Relaxed surfaces of RbCuSe (P63/mmc)

Miller indices refer to the conventional cell with roughly a = 4.2 Å, c = 10.0 Å. A slab's termination, or an adsorbate's site, needn't be the most stable one. Unless it was free, the lattice is the bulk crystal's, which may come from another functional.

A (11-24) slab (14 Cu, 14 Rb and 14 Se atoms), relaxed in r2SCAN+rVV10:
42
Lattice="7.2101 0 0 0 13.1656 0 0 0 25.5742" pbc="T T F"
Rb 0.004 1.322 7.617
Rb 7.206 7.905 7.617
Se 5.998 4.753 7.905
Se 1.212 11.336 7.905
Cu 0.866 4.224 8.537
Cu 6.344 10.807 8.537
Rb 3.54 6.559 9.434
Rb 3.67 13.141 9.434
Cu 5.014 3.31 9.483
Cu 2.197 9.893 9.483
Se 2.577 3.211 9.592
Se 4.633 9.794 9.592
Cu 1.258 1.933 11.113
Se 6.071 1.887 11.087
Se 1.139 8.47 11.087
Cu 5.952 8.516 11.113
Rb 7.133 5.278 11.336
Rb 0.077 11.861 11.336
Se 2.475 0.661 12.787
Cu 4.862 0.661 12.787
Rb 3.605 3.952 12.787
Cu 2.348 7.244 12.787
Se 4.735 7.244 12.787
Rb 3.605 10.535 12.787
Rb 0.077 2.626 14.239
Rb 7.133 9.209 14.239
Se 1.139 6.017 14.487
Cu 5.952 5.972 14.462
Cu 1.258 12.554 14.462
Se 6.071 12.6 14.487
Se 4.633 4.693 15.982
Se 2.577 11.276 15.982
Rb 3.67 1.346 16.14
Cu 2.197 4.595 16.091
Rb 3.54 7.929 16.14
Cu 5.014 11.177 16.091
Cu 6.344 3.68 17.037
Cu 0.866 10.263 17.037
Se 1.212 3.151 17.669
Se 5.998 9.734 17.669
Rb 0.004 0 17.957
Rb 7.206 6.583 17.957

A (11-20) slab (10 Cu, 10 Rb and 10 Se atoms), relaxed in r2SCAN+rVV10:
30
Lattice="7.2101 0 0 0 10.1989 0 0 0 24.2255" pbc="T T F"
Rb 3.605 0 7.625
Rb 3.605 5.099 7.625
Se 1.283 2.55 7.821
Se 5.927 7.649 7.821
Cu 6.373 2.55 8.554
Cu 0.837 7.649 8.554
Cu 2.246 2.55 9.962
Cu 4.964 7.649 9.962
Rb 0 0 10.066
Se 4.678 2.55 10.061
Rb 0 5.099 10.066
Se 2.532 7.649 10.061
Rb 3.605 0 12.113
Se 1.172 2.55 12.113
Cu 5.977 2.55 12.113
Rb 3.605 5.099 12.113
Cu 1.233 7.649 12.113
Se 6.038 7.649 12.113
Rb 0 0 14.159
Se 4.678 2.55 14.165
Rb 0 5.099 14.159
Se 2.532 7.649 14.165
Cu 2.246 2.55 14.264
Cu 4.964 7.649 14.264
Cu 6.373 2.55 15.671
Cu 0.837 7.649 15.671
Se 1.283 2.55 16.404
Se 5.927 7.649 16.404
Rb 3.605 0 16.601
Rb 3.605 5.099 16.601

A (11-22) slab (12 Cu, 12 Rb and 12 Se atoms), relaxed in r2SCAN+rVV10:
36
Lattice="7.2101 0 0 0 11.0157 0 0 0 27.4623" pbc="T T F"
Rb 7.201 0.032 7.821
Se 4.812 2.198 8.69
Se 6.056 7.996 8.794
Rb 7.162 4.603 9.372
Cu 2.747 1.974 9.517
Cu 0.893 7.644 9.611
Rb 3.563 9.975 9.699
Cu 5.739 1.486 10.73
Cu 5.056 7.085 10.737
Se 1.007 1.491 10.865
Se 2.595 7.027 10.941
Rb 3.678 4.01 11.777
Rb 7.126 9.466 11.955
Se 4.72 0.745 12.743
Cu 2.332 0.751 12.733
Se 6.086 6.256 12.725
Cu 1.256 6.274 12.774
Rb 0.007 3.169 13.682
Rb 3.612 8.636 13.781
Se 1.115 0.044 14.719
Cu 5.937 0.038 14.729
Se 2.481 5.549 14.737
Cu 4.861 5.53 14.688
Rb 3.521 2.338 15.507
Rb 0.073 7.795 15.686
Se 6.2 4.777 16.521
Se 4.612 10.314 16.598
Cu 1.451 4.719 16.725
Cu 2.134 10.319 16.732
Rb 7.169 1.829 17.763
Cu 4.498 4.16 17.851
Cu 6.352 9.831 17.945
Rb 3.557 7.202 18.09
Se 2.451 3.809 18.668
Se 1.207 9.606 18.772
Rb 3.596 0.757 19.641

A (11-21) slab (24 Cu, 24 Rb and 24 Se atoms), relaxed in r2SCAN+rVV10:
72
Lattice="11.0157 0 0 -4.7192 13.6261 0 0 0 28.1361" pbc="T T F"
Rb 0.109 0.051 7.835
Se 1.548 3 8.338
Se -0.747 9.926 8.325
Rb 2.242 8.311 8.54
Rb 4.706 1.618 8.713
Cu 0.775 4.953 9.117
Cu -1.639 11.803 9.135
Se 7.975 0.269 9.326
Se 5.305 6.937 9.307
Rb 9.142 3.447 9.626
Rb 7 9.759 9.638
Cu 5.965 4.965 10.113
Cu 3.778 11.841 10.072
Cu -0.827 8.802 10.381
Cu 1.416 2.028 10.467
Se -0.022 6.499 10.56
Se -2.466 13.326 10.577
Rb 0.803 11.691 11.008
Rb 3.079 4.859 11.131
Cu 7.175 1.021 11.433
Cu 4.732 7.775 11.43
Se 3.991 10.117 11.517
Se 6.29 3.281 11.579
Rb 7.92 6.625 11.986
Rb 5.56 13.443 12.114
Cu -0.047 5.126 12.526
Se -1.602 9.664 12.509
Cu -2.395 11.908 12.521
Se 0.702 2.858 12.578
Rb 1.581 8.18 13.02
Rb 3.909 1.357 13.069
Cu 3.182 11.233 13.508
Se 2.362 13.496 13.531
Cu 5.521 4.414 13.584
Se 4.762 6.683 13.558
Rb 6.312 9.795 14.042
Rb 8.64 3.014 14.094
Cu 0.755 1.576 14.628
Se -0.825 6.126 14.578
Cu -1.584 8.395 14.552
Se -3.144 12.939 14.605
Rb 2.356 4.629 15.116
Rb 0.028 11.452 15.067
Cu 6.332 0.901 15.615
Se 5.539 3.145 15.627
Cu 3.984 7.683 15.61
Se 3.235 9.95 15.558
Rb 4.673 12.992 16.022
Rb 7.032 6.184 16.15
Se -0.054 2.692 16.619
Se -2.353 9.528 16.557
Cu -0.795 5.034 16.706
Cu -3.238 11.788 16.703
Rb 0.858 7.95 17.005
Rb 3.134 1.118 17.128
Se 3.959 6.31 17.576
Se 1.684 13.109 17.559
Cu 2.521 10.781 17.669
Cu 4.764 4.007 17.755
Cu -2.028 7.844 18.023
Cu 0.159 0.968 18.064
Rb 7.953 3.05 18.498
Rb 5.811 9.362 18.51
Se -1.368 5.872 18.829
Se -4.038 12.54 18.81
Cu 5.576 1.006 19.001
Cu 3.162 7.856 19.019
Rb -0.769 11.191 19.423
Rb 1.695 4.498 19.596
Se 4.684 2.883 19.811
Se 2.389 9.809 19.798
Rb 3.827 12.758 20.301

A (11-23) slab (24 Cu, 24 Rb and 24 Se atoms), relaxed in r2SCAN+rVV10 with the first 26 atoms held:
72
Lattice="12.4901 0 0 -4.1621 13.8065 0 0 0 26.5507" pbc="T T F"
Rb 2.083 0.628 11.5
Rb 0.002 7.531 11.5
Cu 11.104 0.837 11.944
Se 9.716 5.439 11.944
Cu 9.023 7.74 11.944
Se 7.635 12.343 11.944
Rb 6.247 5.649 12.388
Rb 4.166 12.552 12.388
Cu 3.471 3.557 12.832
Se 2.778 5.858 12.832
Cu 1.39 10.46 12.832
Se 0.697 12.761 12.832
Rb 0.002 3.766 13.275
Rb -2.079 10.669 13.275
Se 9.716 1.674 13.719
Cu 9.023 3.975 13.719
Se 7.635 8.577 13.719
Cu 6.942 10.878 13.719
Rb 6.247 1.883 14.163
Rb 4.166 8.786 14.163
Se 2.778 2.092 14.607
Cu 1.39 6.695 14.607
Se 0.697 8.996 14.607
Cu -0.691 13.598 14.607
Rb 0.002 0.001 15.05
Rb -2.079 6.904 15.05
Rb 4.191 1.244 7.888
Se -0.983 5.94 8.067
Rb 8.073 6.17 8.282
Se -2.667 12.978 8.286
Rb 6.194 13.112 8.582
Cu 0.451 1.043 8.955
Cu -1.834 7.792 8.96
Rb -0.124 10.845 8.987
Se 4.845 6.544 9.134
Se 2.779 13.481 9.072
Rb 1.797 4.638 9.28
Cu 4.995 4.421 9.82
Cu 2.921 11.373 9.831
Cu 10.906 4.791 10.001
Cu -3.486 11.669 10.081
Se 11.669 2.412 10.214
Se 9.583 9.305 10.234
Rb 6.213 9.401 10.526
Rb 8.299 2.544 10.559
Cu 5.593 0.166 10.948
Cu 3.505 7.169 10.974
Se 4.809 2.555 11.069
Se 2.761 9.515 11.099
Se 7.652 4.92 15.451
Se 5.604 11.88 15.482
Cu 8.982 0.462 15.602
Cu 6.908 7.266 15.577
Rb 4.2 5.034 16.024
Rb 2.114 11.891 15.992
Se 0.83 5.13 16.316
Se -1.256 12.023 16.336
Cu 1.409 2.766 16.469
Cu -0.493 9.644 16.55
Cu 7.492 3.062 16.72
Cu 5.418 10.014 16.731
Rb 8.616 9.797 17.27
Se 5.567 7.891 17.417
Se 7.633 0.954 17.478
Rb 10.537 3.59 17.564
Cu -0.243 6.643 17.591
Cu -2.529 13.392 17.596
Rb 4.219 1.323 17.969
Se 0.589 1.457 18.265
Rb 2.339 8.265 18.269
Se -1.094 8.495 18.483
Rb 6.222 13.191 18.662
